Relaxed surfaces of GaMn3Co4 (Im-3m)

Miller indices refer to the conventional cell with roughly a = 5.7 Å. A slab's termination, or an adsorbate's site, needn't be the most stable one. Unless it was free, the lattice is the bulk crystal's, which may come from another functional.

A (110) slab with C added as an adsorbate (CCo36Ga9Mn27, net moment 130.9 μB), relaxed in r2SCAN with the first 36 atoms held:
73
Lattice="-6.5586 4.6376 0 -1.6396 -9.2752 0 0 0 24.3207" pbc="T T F"
Co -2.459 -6.956 5.856
Co -5.739 -4.638 5.856
Mn -3.279 -4.638 5.922
Co -0.82 -4.638 5.856
Ga -6.559 -2.319 5.853
Co -4.099 -2.319 5.856
Ga -1.64 -2.319 5.853
Mn -4.919 0 5.922
Co -2.459 0 5.856
Mn 0 0 5.922
Co -5.739 2.319 5.856
Ga -3.279 2.319 5.853
Co -4.108 -5.809 7.882
Mn -1.644 -5.794 7.886
Co -7.37 -3.466 7.882
Mn -4.914 -3.482 7.886
Co -2.451 -3.466 7.882
Co -5.748 -1.172 7.882
Mn -3.284 -1.156 7.886
Co -0.829 -1.172 7.882
Mn -6.554 1.156 7.886
Co -4.09 1.172 7.882
Mn -1.635 1.156 7.886
Mn -4.924 3.482 7.886
Co -2.459 -6.956 9.906
Co -5.739 -4.638 9.906
Ga -3.279 -4.638 9.906
Co -0.82 -4.638 9.906
Mn -6.559 -2.319 9.906
Co -4.099 -2.319 9.906
Mn -1.64 -2.319 9.906
Ga -4.919 0 9.906
Co -2.459 0 9.906
Ga 0 0 9.906
Co -5.739 2.319 9.906
Mn -3.279 2.319 9.906
Co -4.107 -5.807 11.903
Mn -1.638 -5.791 11.906
Co -7.372 -3.467 11.903
Mn -4.916 -3.474 11.906
Co -2.463 -3.481 11.907
Co -5.737 -1.155 11.929
Mn -3.286 -1.155 11.911
Co -0.818 -1.156 11.907
Mn -6.554 1.156 11.912
Co -4.102 1.156 11.929
Mn -1.643 1.155 11.906
Mn -4.924 3.475 11.906
Co -2.461 -6.956 13.908
Mn -3.3 -4.664 13.892
Mn -8.18 -4.61 13.892
Co -5.74 -4.637 13.908
Ga -6.553 -2.307 13.931
Ga -1.641 -2.318 13.864
Ga -3.289 2.309 13.931
Co -0.833 -4.622 13.953
Co -4.083 -2.325 13.952
Mn -4.92 0.001 13.98
Co -2.449 -0.013 13.952
Co -5.758 2.326 13.953
Mn -3.315 -8.067 15.91
Mn -6.504 -5.813 15.91
Mn -1.607 -5.843 15.91
Mn -4.977 -3.461 15.91
Co -4.058 -5.736 15.993
Co -2.543 -3.594 15.974
Co -7.422 -3.537 15.993
Mn -3.23 -1.194 15.988
Co -0.739 -1.042 15.974
Mn -6.61 1.196 15.989
Co -5.715 -1.122 16.05
Co -4.126 1.124 16.05
C -1.641 -2.318 16.794

A (110) slab with C added as an adsorbate (CCo36Ga9Mn27, net moment 129.9 μB), relaxed in r2SCAN with the first 36 atoms held:
73
Lattice="-6.5586 4.6376 0 -1.6396 -9.2752 0 0 0 24.3207" pbc="T T F"
Co -2.459 -6.956 5.856
Co -5.739 -4.638 5.856
Mn -3.279 -4.638 5.922
Co -0.82 -4.638 5.856
Ga -6.559 -2.319 5.853
Co -4.099 -2.319 5.856
Ga -1.64 -2.319 5.853
Mn -4.919 0 5.922
Co -2.459 0 5.856
Mn 0 0 5.922
Co -5.739 2.319 5.856
Ga -3.279 2.319 5.853
Co -4.108 -5.809 7.882
Mn -1.644 -5.794 7.886
Co -7.37 -3.466 7.882
Mn -4.914 -3.482 7.886
Co -2.451 -3.466 7.882
Co -5.748 -1.172 7.882
Mn -3.284 -1.156 7.886
Co -0.829 -1.172 7.882
Mn -6.554 1.156 7.886
Co -4.09 1.172 7.882
Mn -1.635 1.156 7.886
Mn -4.924 3.482 7.886
Co -2.459 -6.956 9.906
Co -5.739 -4.638 9.906
Ga -3.279 -4.638 9.906
Co -0.82 -4.638 9.906
Mn -6.559 -2.319 9.906
Co -4.099 -2.319 9.906
Mn -1.64 -2.319 9.906
Ga -4.919 0 9.906
Co -2.459 0 9.906
Ga 0 0 9.906
Co -5.739 2.319 9.906
Mn -3.279 2.319 9.906
Co -4.103 -5.799 11.927
Mn -1.647 -5.795 11.906
Co -7.38 -3.477 11.902
Mn -4.918 -3.482 11.906
Co -2.465 -3.484 11.905
Co -5.736 -1.152 11.905
Mn -3.283 -1.153 11.906
Co -0.821 -1.159 11.902
Mn -6.554 1.16 11.906
Co -4.098 1.164 11.927
Mn -1.644 1.162 11.909
Mn -4.918 3.477 11.909
Co -2.458 -6.958 13.939
Co -5.746 -4.635 13.939
Co -0.822 -4.636 13.913
Ga -6.544 -2.293 13.867
Co -4.101 -2.317 13.913
Ga -1.659 -2.341 13.867
Co -2.457 -0.001 13.939
Mn -0.002 0.002 13.883
Co -5.744 2.324 13.939
Mn -3.286 -4.642 13.957
Mn -4.917 0.008 13.957
Ga -3.281 2.32 13.962
Mn -1.632 -5.784 15.91
Mn -4.916 -3.462 15.91
Co -7.326 -3.399 15.925
Mn -3.289 -1.171 15.91
Co -0.877 -1.235 15.925
Mn -6.573 1.151 15.91
Co -4.087 -5.773 16.044
Co -2.465 -3.48 15.997
Co -5.739 -1.154 15.997
Co -4.117 1.14 16.044
Mn -1.63 1.153 15.97
Mn -4.934 3.489 15.969
C -0.001 0.001 16.774

A (110) slab with CO added as an adsorbate (CCo36Ga9Mn27O, net moment 130 μB), relaxed in r2SCAN with the first 36 atoms held:
74
Lattice="-6.5586 4.6376 0 -1.6396 -9.2752 0 0 0 24.3207" pbc="T T F"
Co -2.459 -6.956 5.856
Co -5.739 -4.638 5.856
Mn -3.279 -4.638 5.922
Co -0.82 -4.638 5.856
Ga -6.559 -2.319 5.853
Co -4.099 -2.319 5.856
Ga -1.64 -2.319 5.853
Mn -4.919 0 5.922
Co -2.459 0 5.856
Mn 0 0 5.922
Co -5.739 2.319 5.856
Ga -3.279 2.319 5.853
Co -4.108 -5.809 7.882
Mn -1.644 -5.794 7.886
Co -7.37 -3.466 7.882
Mn -4.914 -3.482 7.886
Co -2.451 -3.466 7.882
Co -5.748 -1.172 7.882
Mn -3.284 -1.156 7.886
Co -0.829 -1.172 7.882
Mn -6.554 1.156 7.886
Co -4.09 1.172 7.882
Mn -1.635 1.156 7.886
Mn -4.924 3.482 7.886
Co -2.459 -6.956 9.906
Co -5.739 -4.638 9.906
Ga -3.279 -4.638 9.906
Co -0.82 -4.638 9.906
Mn -6.559 -2.319 9.906
Co -4.099 -2.319 9.906
Mn -1.64 -2.319 9.906
Ga -4.919 0 9.906
Co -2.459 0 9.906
Ga 0 0 9.906
Co -5.739 2.319 9.906
Mn -3.279 2.319 9.906
Mn -3.275 -8.116 11.899
Mn -6.56 -5.793 11.899
Co -4.099 -5.797 11.92
Mn -1.643 -5.793 11.9
Co -7.378 -3.477 11.91
Mn -4.914 -3.48 11.9
Co -2.461 -3.481 11.916
Co -5.738 -1.158 11.913
Mn -3.282 -1.158 11.904
Co -0.823 -1.164 11.904
Mn -6.556 1.157 11.904
Co -4.097 1.162 11.916
Ga -4.917 -6.953 13.937
Co -2.454 -6.958 13.908
Co -5.742 -4.633 13.908
Co -0.823 -4.639 13.91
Ga -6.551 -2.309 13.91
Co -4.099 -2.322 13.91
Ga -1.639 -2.318 13.922
Mn -4.914 0.007 13.948
Co -2.456 0.005 13.903
Mn -0.006 -0.009 13.916
Co -5.735 2.323 13.903
Mn -3.28 -4.639 13.958
Mn -3.274 -8.095 15.897
Mn -6.541 -5.785 15.897
Mn -1.614 -5.822 15.902
Mn -4.951 -3.462 15.902
Mn -3.248 -1.17 15.869
Mn -6.579 1.185 15.869
Co -4.08 -5.771 16.023
Co -7.383 -3.485 15.966
Co -2.477 -3.503 16.018
Co -5.701 -1.106 16.006
Co -0.804 -1.137 16.004
Co -4.113 1.14 16.02
C -7.243 -3.284 17.665
O -7.166 -3.174 18.818
